Relaxed surfaces of RuIr2Zn9 (I4/mmm)

Miller indices refer to the conventional cell with roughly a = 3.8 Å, c = 45.4 Å. A slab's termination, or an adsorbate's site, needn't be the most stable one. Unless it was free, the lattice is the bulk crystal's, which may come from another functional.

A (1 1 12) slab (20 Ir, 10 Ru and 90 Zn atoms), relaxed in r2SCAN:
120
Lattice="5.3371 0 0 2.6686 27.8427 0 0 0 23.2732" pbc="T T F"
Zn 2.669 6.11 7.139
Zn 1.351 8.463 7.093
Zn 3.986 8.463 7.093
Zn 5.337 10.846 7.146
Zn 5.337 15.374 7.103
Zn 4.023 17.729 7.077
Zn 6.651 17.729 7.077
Zn 2.669 24.658 7.147
Zn 3.987 27.002 7.146
Zn 6.688 27.002 7.146
Zn 2.669 1.593 7.2
Zn 1.253 3.828 7.229
Zn 4.084 3.828 7.229
Zn 1.411 13.108 7.184
Zn 3.926 13.108 7.184
Zn 2.669 20.117 7.167
Zn 4.084 22.373 7.239
Zn 6.59 22.373 7.239
Ir 2.669 10.752 7.424
Ir 5.337 20.001 7.421
Ru 5.337 1.455 7.47
Ir 5.337 6.206 7.479
Ir 2.669 15.475 7.467
Ru 5.337 24.74 7.518
Ir 2.669 18.511 9.342
Zn 1.34 7.008 9.449
Zn 3.997 7.008 9.449
Ir 5.337 9.271 9.394
Zn 4.014 16.27 9.437
Zn 6.66 16.27 9.437
Ru 5.337 27.804 9.369
Zn 0 0.004 9.498
Zn 1.36 2.32 9.487
Zn 3.977 2.32 9.487
Zn 5.337 4.555 9.473
Ir 2.669 4.744 9.494
Zn 2.669 9.3 9.47
Zn 1.303 11.618 9.458
Zn 4.035 11.618 9.458
Zn 2.669 13.844 9.463
Ir 5.337 13.994 9.459
Zn 5.337 18.58 9.486
Zn 3.973 20.887 9.468
Zn 6.701 20.887 9.468
Zn 5.337 23.144 9.488
Ru 2.669 23.28 9.504
Zn 3.992 25.545 9.455
Zn 6.682 25.545 9.455
Zn 1.34 0.802 11.646
Zn 3.997 0.802 11.646
Zn 2.669 3.08 11.631
Zn 1.335 5.451 11.647
Zn 4.002 5.451 11.647
Ir 2.669 7.736 11.584
Zn 1.331 10.085 11.637
Zn 4.006 10.085 11.637
Zn 5.337 12.371 11.619
Zn 4.002 14.718 11.627
Zn 6.672 14.718 11.627
Ir 5.337 16.984 11.56
Zn 2.669 17.09 11.642
Zn 3.997 19.368 11.628
Zn 6.677 19.368 11.628
Zn 2.669 21.637 11.628
Zn 4.003 24.006 11.637
Zn 6.671 24.006 11.637
Ru 2.669 26.249 11.568
Zn 5.337 26.375 11.645
Ir 5.337 3.185 11.713
Zn 5.337 7.798 11.654
Ir 2.669 12.434 11.689
Ru 5.337 21.763 11.706
Zn 5.337 1.589 13.787
Zn 1.323 3.9 13.836
Zn 4.014 3.9 13.836
Ir 5.337 6.176 13.814
Zn 2.669 6.326 13.81
Zn 1.303 8.551 13.816
Zn 4.035 8.551 13.816
Zn 2.669 10.87 13.803
Zn 1.34 13.161 13.825
Zn 3.997 13.161 13.825
Ir 2.669 15.426 13.78
Zn 5.337 15.615 13.8
Zn 3.977 17.85 13.786
Zn 6.697 17.85 13.786
Zn 5.337 20.165 13.776
Zn 4.013 22.467 13.818
Zn 6.661 22.467 13.818
Ru 5.337 24.733 13.77
Zn 2.669 24.868 13.786
Zn 4.033 27.126 13.805
Zn 6.642 27.126 13.805
Ir 2.669 1.659 13.931
Ir 5.337 10.899 13.879
Ru 2.669 20.208 13.904
Ir 2.669 4.695 15.806
Ir 2.669 9.418 15.849
Ir 5.337 13.964 15.794
Ru 5.337 18.714 15.803
Ru 2.669 23.272 15.755
Ir 5.337 0.169 15.852
Zn 4.084 16.342 16.044
Zn 6.59 16.342 16.044
Zn 3.921 25.639 16.034
Zn 6.753 25.639 16.034
Zn 2.669 0.052 16.106
Zn 1.411 7.061 16.089
Zn 3.926 7.061 16.089
Zn 5.337 9.323 16.127
Zn 2.669 14.06 16.134
Zn 2.669 18.576 16.073
Zn 4.019 21.011 16.128
Zn 6.655 21.011 16.128
Zn 5.337 23.354 16.126
Zn 1.314 2.441 16.196
Zn 4.023 2.441 16.196
Zn 5.337 4.795 16.17
Zn 1.351 11.707 16.181
Zn 3.986 11.707 16.181

A (118) slab (20 Ir, 10 Ru and 90 Zn atoms), relaxed in r2SCAN:
120
Lattice="5.3371 0 0 2.6686 25.1553 0 0 0 26.5566" pbc="T T F"
Zn 2.669 15.274 7.202
Zn 3.998 12.951 7.444
Zn 6.677 12.951 7.444
Ir 5.337 15.096 7.488
Zn 1.3 0.436 7.825
Zn 4.037 0.436 7.825
Zn 5.337 10.709 7.914
Zn 2.669 23.365 7.974
Ir 2.669 10.891 8.257
Zn 4.031 21.132 8.338
Zn 6.643 21.132 8.338
Ru 5.337 23.448 8.3
Zn 1.411 8.553 8.355
Zn 3.926 8.553 8.355
Zn 5.337 6.385 8.724
Zn 5.337 18.88 8.701
Zn 1.356 4.077 8.978
Zn 3.981 4.077 8.978
Ir 2.669 6.316 9.009
Zn 3.982 16.696 9.054
Zn 6.693 16.696 9.054
Ru 2.669 19.02 9.08
Ir 5.337 1.943 9.535
Zn 2.669 1.749 9.59
Ir 2.669 14.247 9.625
Zn 5.337 14.341 9.782
Zn 1.326 12.049 10.05
Zn 4.011 12.049 10.05
Zn 3.997 24.623 10.196
Zn 6.677 24.623 10.196
Ru 2.669 22.298 10.43
Zn 2.669 9.645 10.507
Ir 5.337 9.801 10.46
Zn 5.337 22.339 10.546
Zn 1.302 7.488 10.891
Zn 4.035 7.488 10.891
Zn 4.013 20.089 10.883
Zn 6.661 20.089 10.883
Ir 5.337 5.151 11.187
Zn 2.669 17.702 11.233
Zn 2.669 5.195 11.252
Ru 5.337 17.87 11.3
Zn 1.325 2.912 11.569
Zn 4.012 2.912 11.569
Zn 3.993 15.512 11.61
Zn 6.681 15.512 11.61
Zn 5.337 0.639 12.04
Ir 5.337 13.1 12.058
Zn 2.669 13.243 12.06
Ir 2.669 0.724 12.176
Zn 1.319 10.87 12.456
Zn 4.018 10.87 12.456
Zn 3.995 23.491 12.526
Zn 6.679 23.491 12.526
Zn 5.337 8.597 12.906
Ru 5.337 21.124 12.866
Zn 2.669 21.264 12.92
Ir 2.669 8.681 12.991
Zn 1.338 6.35 13.278
Zn 3.999 6.35 13.278
Zn 4.003 18.927 13.278
Zn 6.671 18.927 13.278
Ir 2.669 4.018 13.566
Zn 5.337 16.59 13.636
Zn 5.337 4.102 13.65
Ru 2.669 16.731 13.691
Zn 4.01 14.364 14.03
Zn 6.664 14.364 14.03
Zn 1.319 1.83 14.101
Zn 4.018 1.83 14.101
Ir 2.669 11.975 14.381
Zn 5.337 12.061 14.516
Zn 5.337 24.611 14.497
Ir 2.669 24.755 14.499
Zn 4.012 22.342 14.946
Zn 6.662 22.342 14.946
Zn 1.325 9.787 14.987
Zn 4.012 9.787 14.987
Zn 2.669 7.504 15.305
Ru 2.669 19.985 15.257
Zn 5.337 20.152 15.323
Ir 5.337 7.548 15.37
Zn 1.302 5.212 15.666
Zn 4.035 5.212 15.666
Zn 3.992 17.766 15.674
Zn 6.682 17.766 15.674
Zn 2.669 3.054 16.05
Zn 2.669 15.516 16.01
Ir 5.337 2.898 16.096
Ru 5.337 15.556 16.127
Zn 4.009 13.231 16.36
Zn 6.666 13.231 16.36
Zn 1.326 0.65 16.506
Zn 4.011 0.65 16.506
Zn 2.669 23.514 16.775
Ir 5.337 23.608 16.931
Ir 5.337 10.756 17.022
Zn 2.669 10.951 16.967
Ir 2.669 6.384 17.548
Ru 5.337 18.835 17.476
Zn 4.024 21.158 17.502
Zn 6.65 21.158 17.502
Zn 1.356 8.623 17.578
Zn 3.981 8.623 17.578
Zn 5.337 6.314 17.833
Zn 2.669 18.975 17.856
Zn 1.411 4.146 18.202
Zn 3.926 4.146 18.202
Zn 3.975 16.722 18.218
Zn 6.699 16.722 18.218
Ir 2.669 1.808 18.299
Ru 2.669 14.407 18.257
Zn 5.337 1.99 18.643
Zn 5.337 14.489 18.583
Zn 4.037 12.264 18.732
Zn 6.637 12.264 18.732
Ir 2.669 22.759 19.068
Zn 4.008 24.903 19.113
Zn 6.666 24.903 19.113
Zn 5.337 22.58 19.354

A (001) slab (8 Ir, 4 Ru and 36 Zn atoms), relaxed in r2SCAN with the first 28 atoms held:
48
Lattice="5.3371 0 0 0 5.3371 0 0 0 37.1983" pbc="T T F"
Zn 2.669 0 12.862
Zn 0 2.669 12.862
Ru 0 0 13.004
Ru 2.669 2.669 13.004
Zn 1.334 1.334 14.798
Zn 4.003 1.334 14.798
Zn 1.334 4.003 14.798
Zn 4.003 4.003 14.798
Ru 0 0 16.591
Ru 2.669 2.669 16.591
Zn 2.669 0 16.733
Zn 0 2.669 16.733
Zn 1.334 1.334 18.573
Zn 4.003 1.334 18.573
Zn 1.334 4.003 18.573
Zn 4.003 4.003 18.573
Zn 0 0 20.427
Zn 2.669 2.669 20.427
Ir 2.669 0 20.557
Ir 0 2.669 20.557
Zn 1.334 1.334 22.386
Zn 4.003 1.334 22.386
Zn 1.334 4.003 22.386
Zn 4.003 4.003 22.386
Ir 2.669 0 24.241
Ir 0 2.669 24.241
Zn 0 0 24.317
Zn 2.669 2.669 24.317
Zn 1.334 1.334 7.305
Zn 1.334 4.003 7.305
Zn 5.053 0 8.923
Zn 2.953 2.669 8.923
Ir 2.495 0 9.11
Ir 0.174 2.669 9.11
Zn 1.334 1.334 11.013
Zn 4.003 1.334 10.981
Zn 1.334 4.003 11.013
Zn 4.003 4.003 10.981
Zn 1.334 1.334 26.183
Zn 4.003 1.334 26.22
Zn 1.334 4.003 26.183
Zn 4.003 4.003 26.22
Ir 0.158 0 28.062
Ir 2.51 2.669 28.062
Zn 2.957 0 28.285
Zn 5.049 2.669 28.285
Zn 1.334 1.334 29.855
Zn 1.334 4.003 29.855

A (116) slab (20 Ir, 10 Ru and 90 Zn atoms), relaxed in r2SCAN:
120
Lattice="5.3371 0 0 0 24.1442 0 0 0 27.022" pbc="T T F"
Zn 1.326 3.856 7.449
Zn 3.928 3.857 7.455
Zn 3.851 11.84 7.457
Zn 2.463 9.679 7.682
Zn 2.638 1.66 7.801
Zn 2.738 17.808 7.789
Ru 5.305 1.785 8.131
Ir 5.176 9.689 8.067
Ir 0.072 17.646 8.078
Zn 3.926 7.502 8.234
Zn 1.429 15.514 8.217
Zn 4.083 15.524 8.216
Zn 1.215 7.496 8.254
Zn 1.294 23.638 8.389
Zn 4.021 23.635 8.384
Zn 0.126 13.333 8.932
Zn 0.005 21.44 8.961
Zn 5.288 5.307 9.127
Ir 2.615 5.469 9.059
Ir 2.782 13.505 9.112
Ru 2.672 21.619 9.329
Zn 1.393 11.225 9.515
Zn 1.388 19.321 9.546
Zn 4.009 19.314 9.54
Zn 4.024 11.162 9.833
Zn 1.326 3.127 9.91
Zn 3.969 3.129 9.917
Ir 2.636 8.901 10.302
Ir 2.694 16.917 10.295
Ru 2.658 0.857 10.361
Zn 5.317 8.935 10.429
Zn 0.026 17.03 10.424
Zn 5.325 0.913 10.478
Zn 1.37 14.752 10.901
Zn 4.044 14.77 10.91
Zn 1.318 6.725 10.959
Zn 3.963 6.722 10.953
Zn 1.32 22.852 11.022
Zn 4.013 22.853 11.023
Zn 2.651 12.482 11.564
Ir 0.001 12.579 11.627
Zn 2.676 20.518 11.6
Ru 0.004 20.682 11.646
Zn 2.651 4.485 11.65
Ir 5.326 4.589 11.749
Zn 1.328 10.307 12.212
Zn 1.358 18.363 12.165
Zn 4.012 18.365 12.162
Zn 3.994 10.291 12.27
Zn 1.326 2.257 12.351
Zn 3.98 2.26 12.351
Ir 0.031 15.995 12.804
Zn 2.695 16.157 12.815
Zn 2.662 0.079 12.934
Ir 5.318 8.007 12.878
Zn 2.646 8.111 12.872
Ru 5.331 24.08 12.898
Zn 1.347 13.85 13.461
Zn 4.02 13.854 13.463
Zn 1.334 21.932 13.511
Zn 4.003 21.932 13.511
Zn 1.322 5.87 13.561
Zn 3.985 5.866 13.559
Zn 0.023 11.609 14.15
Ir 2.688 11.713 14.144
Zn 0.006 19.641 14.088
Ru 2.674 19.784 14.124
Zn 5.31 3.563 14.207
Ir 2.637 3.725 14.218
Zn 1.343 17.463 14.671
Zn 4.025 17.46 14.671
Zn 1.341 9.413 14.81
Zn 4.011 9.428 14.752
Zn 1.311 1.357 14.857
Zn 3.993 1.355 14.86
Ir 2.68 15.131 15.273
Ir 2.668 7.141 15.395
Zn 0.017 15.235 15.372
Ru 2.664 23.182 15.376
Zn 5.33 23.346 15.422
Zn 0.017 7.238 15.458
Zn 1.349 21.013 16
Zn 3.993 21.011 15.999
Zn 3.962 4.95 16.112
Zn 1.299 4.968 16.121
Zn 1.351 12.995 16.063
Zn 4.043 12.998 16.069
Zn 2.68 18.807 16.544
Zn 2.642 2.69 16.598
Zn 2.688 10.785 16.593
Ir 5.312 2.803 16.727
Ir 0.033 10.818 16.719
Ru 0.011 18.863 16.661
Zn 1.343 16.593 17.112
Zn 4.037 16.591 17.105
Zn 3.982 8.558 17.189
Zn 1.28 0.399 17.476
Zn 3.996 0.406 17.482
Zn 1.275 8.495 17.507
Ru 5.334 22.245 17.693
Ir 5.224 6.215 17.91
Zn 2.718 14.413 17.895
Ir 0.054 14.251 17.963
Zn 2.542 6.387 18.09
Zn 2.664 22.424 18.061
Zn 1.374 20.226 18.633
Zn 3.985 20.229 18.638
Zn 1.24 4.206 18.805
Zn 3.923 4.196 18.806
Zn 1.454 12.224 18.767
Zn 4.08 12.218 18.788
Ir 2.597 2.074 18.944
Ru 2.701 17.935 18.891
Ir 2.83 10.031 18.955
Zn 5.268 1.912 19.233
Zn 0.031 18.06 19.221
Zn 0.206 10.041 19.34
Zn 4.155 7.88 19.565
Zn 1.343 15.864 19.573
Zn 4.078 15.863 19.567

A (1 1 12) slab with C added as an adsorbate (1 C, 16 Ir, 8 Ru and 72 Zn atoms), relaxed in r2SCAN with the first 48 atoms held:
97
Lattice="5.3371 0 0 2.6686 27.8427 0 0 0 21.09" pbc="T T F"
Zn 1.35 8.456 5.841
Zn 3.987 8.456 5.841
Zn 5.337 15.381 5.822
Zn 4.024 17.703 5.803
Zn 6.651 17.703 5.803
Zn 2.669 1.612 5.933
Zn 2.669 6.137 5.88
Zn 5.337 10.865 5.862
Zn 1.419 13.113 5.937
Zn 3.918 13.113 5.937
Zn 2.669 20.122 5.869
Zn 2.669 24.663 5.901
Zn 3.982 27.008 5.895
Zn 6.692 27.008 5.895
Zn 1.246 3.848 5.992
Zn 4.092 3.848 5.992
Zn 4.09 22.363 5.997
Zn 6.584 22.363 5.997
Ru 5.337 1.459 6.23
Ir 2.669 10.74 6.201
Ir 5.337 19.976 6.18
Ir 5.337 6.227 6.314
Ir 2.669 15.481 6.271
Ru 5.337 24.736 6.291
Ir 5.337 9.305 8.037
Ir 2.669 18.535 7.984
Ir 5.337 14.014 8.123
Ru 5.337 27.811 8.089
Zn 1.356 2.334 8.243
Zn 3.981 2.334 8.243
Ir 2.669 4.777 8.168
Zn 1.307 11.624 8.22
Zn 4.03 11.624 8.22
Zn 2.669 13.805 8.24
Zn 4.025 16.295 8.227
Zn 6.649 16.295 8.227
Zn 3.976 20.877 8.211
Zn 6.698 20.877 8.211
Ru 2.669 23.285 8.227
Zn 3.981 25.555 8.214
Zn 6.693 25.555 8.214
Zn 5.337 0.011 8.26
Zn 5.337 4.522 8.277
Zn 1.353 7.045 8.267
Zn 3.984 7.045 8.267
Zn 2.669 9.289 8.27
Zn 5.337 18.557 8.269
Zn 5.337 23.125 8.26
Zn 2.668 3.156 10.316
Zn 5.357 12.387 10.328
Zn 4.065 14.641 10.294
Zn 6.659 14.657 10.307
Zn 2.691 17.136 10.324
Zn 2.576 21.731 10.286
Zn 5.306 26.453 10.322
Zn 1.289 0.843 10.378
Zn 4.014 0.843 10.381
Zn 1.358 5.411 10.363
Zn 3.98 5.407 10.361
Ir 2.674 7.688 10.447
Zn 5.342 7.895 10.354
Zn 1.376 10.069 10.361
Zn 3.987 10.07 10.36
Zn 3.95 19.371 10.378
Zn 6.578 19.36 10.408
Zn 3.932 24.017 10.365
Zn 6.638 24.003 10.397
Ru 2.635 26.285 10.356
Ir 2.687 12.4 10.544
Ir 5.337 16.962 10.454
Ru 5.24 21.745 10.531
Ir 5.338 3.173 10.611
Ir 5.333 6.21 12.321
Ir 2.738 15.329 12.274
Ru 5.234 24.877 12.297
Ir 2.636 1.748 12.411
Ir 5.359 10.899 12.392
Ru 2.455 20.408 12.45
Zn 6.866 17.749 12.602
Zn 4.031 27.228 12.607
Zn 6.525 27.224 12.609
Zn 5.299 1.601 12.725
Zn 1.262 8.555 12.661
Zn 4.096 8.554 12.661
Zn 2.693 10.775 12.708
Zn 5.498 15.379 12.714
Zn 3.826 22.676 12.689
Zn 2.567 24.977 12.707
Zn 1.341 4.01 12.802
Zn 3.973 4.005 12.792
Zn 2.666 6.318 12.766
Zn 1.379 13.119 12.776
Zn 4.069 13.148 12.772
Zn 4.111 17.399 12.823
Zn 5.257 20.221 12.756
Zn 6.523 22.69 12.814
C 3.431 19.195 13.272

A (1 1 12) slab with C added as an adsorbate (1 C, 16 Ir, 8 Ru and 72 Zn atoms), relaxed in r2SCAN with the first 48 atoms held:
97
Lattice="5.3371 0 0 2.6686 27.8427 0 0 0 21.09" pbc="T T F"
Zn 1.35 8.456 5.841
Zn 3.987 8.456 5.841
Zn 5.337 15.381 5.822
Zn 4.024 17.703 5.803
Zn 6.651 17.703 5.803
Zn 2.669 1.612 5.933
Zn 2.669 6.137 5.88
Zn 5.337 10.865 5.862
Zn 1.419 13.113 5.937
Zn 3.918 13.113 5.937
Zn 2.669 20.122 5.869
Zn 2.669 24.663 5.901
Zn 3.982 27.008 5.895
Zn 6.692 27.008 5.895
Zn 1.246 3.848 5.992
Zn 4.092 3.848 5.992
Zn 4.09 22.363 5.997
Zn 6.584 22.363 5.997
Ru 5.337 1.459 6.23
Ir 2.669 10.74 6.201
Ir 5.337 19.976 6.18
Ir 5.337 6.227 6.314
Ir 2.669 15.481 6.271
Ru 5.337 24.736 6.291
Ir 5.337 9.305 8.037
Ir 2.669 18.535 7.984
Ir 5.337 14.014 8.123
Ru 5.337 27.811 8.089
Zn 1.356 2.334 8.243
Zn 3.981 2.334 8.243
Ir 2.669 4.777 8.168
Zn 1.307 11.624 8.22
Zn 4.03 11.624 8.22
Zn 2.669 13.805 8.24
Zn 4.025 16.295 8.227
Zn 6.649 16.295 8.227
Zn 3.976 20.877 8.211
Zn 6.698 20.877 8.211
Ru 2.669 23.285 8.227
Zn 3.981 25.555 8.214
Zn 6.693 25.555 8.214
Zn 5.337 0.011 8.26
Zn 5.337 4.522 8.277
Zn 1.353 7.045 8.267
Zn 3.984 7.045 8.267
Zn 2.669 9.289 8.27
Zn 5.337 18.557 8.269
Zn 5.337 23.125 8.26
Zn 2.665 3.174 10.288
Zn 3.963 5.419 10.342
Zn 5.329 7.935 10.331
Zn 5.334 12.431 10.314
Zn 4.024 14.667 10.326
Zn 6.654 14.664 10.325
Zn 2.678 17.172 10.317
Zn 4.044 19.349 10.339
Zn 6.668 19.35 10.334
Zn 2.694 21.663 10.329
Zn 5.398 26.397 10.341
Zn 1.271 0.82 10.42
Zn 3.996 0.844 10.414
Zn 1.334 5.437 10.393
Zn 1.357 10.107 10.369
Zn 3.968 10.108 10.366
Ir 5.347 16.923 10.408
Zn 4.006 23.963 10.358
Zn 6.739 23.964 10.352
Ru 2.72 26.258 10.398
Ir 2.666 7.722 10.451
Ir 2.666 12.418 10.545
Ru 5.366 21.716 10.496
Ir 5.352 3.183 10.66
Ir 5.227 6.325 12.317
Ir 2.668 15.468 12.285
Ru 5.403 24.679 12.285
Ir 5.316 10.995 12.39
Ru 2.694 20.193 12.355
Ir 2.33 1.939 12.514
Zn 3.93 17.821 12.607
Zn 6.772 17.823 12.609
Zn 5.363 20.033 12.646
Zn 4.241 27.064 12.602
Zn 3.829 4.133 12.712
Zn 1.199 8.653 12.653
Zn 4.035 8.664 12.664
Zn 2.641 10.882 12.726
Zn 5.339 15.57 12.72
Zn 4.044 22.424 12.709
Zn 6.735 22.449 12.702
Zn 2.806 24.685 12.721
Zn 6.822 26.776 12.738
Zn 5.184 1.691 12.839
Zn 2.572 6.436 12.775
Zn 1.314 13.264 12.763
Zn 4.01 13.266 12.765
Zn 1.162 4.207 12.916
C 3.402 0.685 13.259

A (1 1 12) slab (16 Ir, 8 Ru and 72 Zn atoms), relaxed in r2SCAN with the first 48 atoms held:
96
Lattice="5.3371 0 0 2.6686 27.8427 0 0 0 21.09" pbc="T T F"
Zn 1.35 8.456 5.841
Zn 3.987 8.456 5.841
Zn 5.337 15.381 5.822
Zn 4.024 17.703 5.803
Zn 6.651 17.703 5.803
Zn 2.669 1.612 5.933
Zn 2.669 6.137 5.88
Zn 5.337 10.865 5.862
Zn 1.419 13.113 5.937
Zn 3.918 13.113 5.937
Zn 2.669 20.122 5.869
Zn 2.669 24.663 5.901
Zn 3.982 27.008 5.895
Zn 6.692 27.008 5.895
Zn 1.246 3.848 5.992
Zn 4.092 3.848 5.992
Zn 4.09 22.363 5.997
Zn 6.584 22.363 5.997
Ru 5.337 1.459 6.23
Ir 2.669 10.74 6.201
Ir 5.337 19.976 6.18
Ir 5.337 6.227 6.314
Ir 2.669 15.481 6.271
Ru 5.337 24.736 6.291
Ir 5.337 9.305 8.037
Ir 2.669 18.535 7.984
Ir 5.337 14.014 8.123
Ru 5.337 27.811 8.089
Zn 1.356 2.334 8.243
Zn 3.981 2.334 8.243
Ir 2.669 4.777 8.168
Zn 1.307 11.624 8.22
Zn 4.03 11.624 8.22
Zn 2.669 13.805 8.24
Zn 4.025 16.295 8.227
Zn 6.649 16.295 8.227
Zn 3.976 20.877 8.211
Zn 6.698 20.877 8.211
Ru 2.669 23.285 8.227
Zn 3.981 25.555 8.214
Zn 6.693 25.555 8.214
Zn 5.337 0.011 8.26
Zn 5.337 4.522 8.277
Zn 1.353 7.045 8.267
Zn 3.984 7.045 8.267
Zn 2.669 9.289 8.27
Zn 5.337 18.557 8.269
Zn 5.337 23.125 8.26
Zn 2.672 3.15 10.319
Zn 5.339 7.9 10.349
Zn 5.338 12.415 10.319
Zn 4.024 14.662 10.327
Zn 6.652 14.662 10.329
Zn 2.668 17.178 10.321
Zn 4.023 19.364 10.345
Zn 6.652 19.365 10.344
Zn 2.667 21.688 10.328
Zn 5.336 26.424 10.333
Zn 1.309 0.828 10.378
Zn 4.03 0.828 10.379
Zn 1.359 5.41 10.365
Zn 3.981 5.408 10.364
Zn 1.362 10.081 10.367
Zn 3.979 10.082 10.366
Ir 5.337 16.93 10.407
Zn 3.98 23.994 10.376
Zn 6.69 23.995 10.376
Ru 2.667 26.265 10.36
Ir 2.671 7.696 10.453
Ir 2.67 12.402 10.545
Ru 5.335 21.733 10.499
Ir 5.341 3.165 10.611
Ir 5.337 6.228 12.32
Ir 2.673 15.475 12.285
Ru 5.333 24.811 12.302
Ir 2.668 1.73 12.408
Ir 5.339 10.961 12.388
Ru 2.665 20.237 12.362
Zn 3.916 17.845 12.612
Zn 6.755 17.847 12.61
Zn 5.332 20.08 12.645
Zn 4.088 27.183 12.598
Zn 6.584 27.184 12.601
Zn 5.337 1.577 12.719
Zn 1.252 8.59 12.655
Zn 4.087 8.592 12.653
Zn 2.668 10.839 12.712
Zn 5.339 15.575 12.716
Zn 3.982 22.536 12.689
Zn 6.69 22.533 12.684
Zn 2.664 24.883 12.69
Zn 1.354 4.005 12.79
Zn 3.986 4.003 12.788
Zn 2.668 6.329 12.766
Zn 1.32 13.252 12.752
Zn 4.019 13.25 12.75

A (1 1 12) slab with CH3 added as an adsorbate (1 C, 3 H, 16 Ir, 8 Ru and 72 Zn atoms), relaxed in r2SCAN with the first 48 atoms held:
100
Lattice="5.3371 0 0 2.6686 27.8427 0 0 0 21.09" pbc="T T F"
Zn 1.35 8.456 5.841
Zn 3.987 8.456 5.841
Zn 5.337 15.381 5.822
Zn 4.024 17.703 5.803
Zn 6.651 17.703 5.803
Zn 2.669 1.612 5.933
Zn 2.669 6.137 5.88
Zn 5.337 10.865 5.862
Zn 1.419 13.113 5.937
Zn 3.918 13.113 5.937
Zn 2.669 20.122 5.869
Zn 2.669 24.663 5.901
Zn 3.982 27.008 5.895
Zn 6.692 27.008 5.895
Zn 1.246 3.848 5.992
Zn 4.092 3.848 5.992
Zn 4.09 22.363 5.997
Zn 6.584 22.363 5.997
Ru 5.337 1.459 6.23
Ir 2.669 10.74 6.201
Ir 5.337 19.976 6.18
Ir 5.337 6.227 6.314
Ir 2.669 15.481 6.271
Ru 5.337 24.736 6.291
Ir 5.337 9.305 8.037
Ir 2.669 18.535 7.984
Ir 5.337 14.014 8.123
Ru 5.337 27.811 8.089
Zn 1.356 2.334 8.243
Zn 3.981 2.334 8.243
Ir 2.669 4.777 8.168
Zn 1.307 11.624 8.22
Zn 4.03 11.624 8.22
Zn 2.669 13.805 8.24
Zn 4.025 16.295 8.227
Zn 6.649 16.295 8.227
Zn 3.976 20.877 8.211
Zn 6.698 20.877 8.211
Ru 2.669 23.285 8.227
Zn 3.981 25.555 8.214
Zn 6.693 25.555 8.214
Zn 5.337 0.011 8.26
Zn 5.337 4.522 8.277
Zn 1.353 7.045 8.267
Zn 3.984 7.045 8.267
Zn 2.669 9.289 8.27
Zn 5.337 18.557 8.269
Zn 5.337 23.125 8.26
Zn 5.339 7.906 10.343
Zn 5.338 12.42 10.318
Zn 4.025 14.665 10.327
Zn 6.652 14.665 10.328
Zn 2.67 17.18 10.316
Zn 4.024 19.368 10.346
Zn 6.652 19.368 10.345
Zn 2.668 21.693 10.329
Zn 5.335 26.426 10.311
Zn 1.329 0.85 10.412
Zn 4.006 0.85 10.412
Zn 2.668 3.118 10.355
Zn 1.362 5.408 10.359
Zn 3.975 5.407 10.359
Ir 2.67 7.702 10.449
Zn 1.362 10.088 10.367
Zn 3.979 10.089 10.365
Ir 5.339 16.933 10.41
Zn 3.977 23.994 10.369
Zn 6.695 23.994 10.368
Ru 2.666 26.279 10.366
Ir 2.67 12.408 10.544
Ru 5.337 21.737 10.497
Ir 5.336 3.173 10.625
Ir 5.336 6.245 12.317
Ir 2.671 15.481 12.282
Ru 5.336 24.816 12.285
Ir 5.339 10.97 12.388
Ru 2.668 20.247 12.359
Ir 2.67 1.772 12.612
Zn 4.087 8.607 12.648
Zn 3.917 17.854 12.603
Zn 6.759 17.854 12.603
Zn 5.337 20.089 12.65
Zn 4.086 27.162 12.571
Zn 6.588 27.162 12.571
Zn 5.338 1.574 12.695
Zn 1.251 8.607 12.651
Zn 2.67 10.853 12.716
Zn 5.34 15.579 12.717
Zn 3.985 22.536 12.695
Zn 6.688 22.535 12.694
Zn 2.667 24.86 12.694
Zn 1.345 4.041 12.767
Zn 3.989 4.044 12.766
Zn 2.666 6.353 12.759
Zn 1.321 13.258 12.752
Zn 4.02 13.259 12.753
C 2.676 1.864 14.77
H 2.672 0.837 15.131
H 1.801 2.369 15.179
H 3.558 2.36 15.174
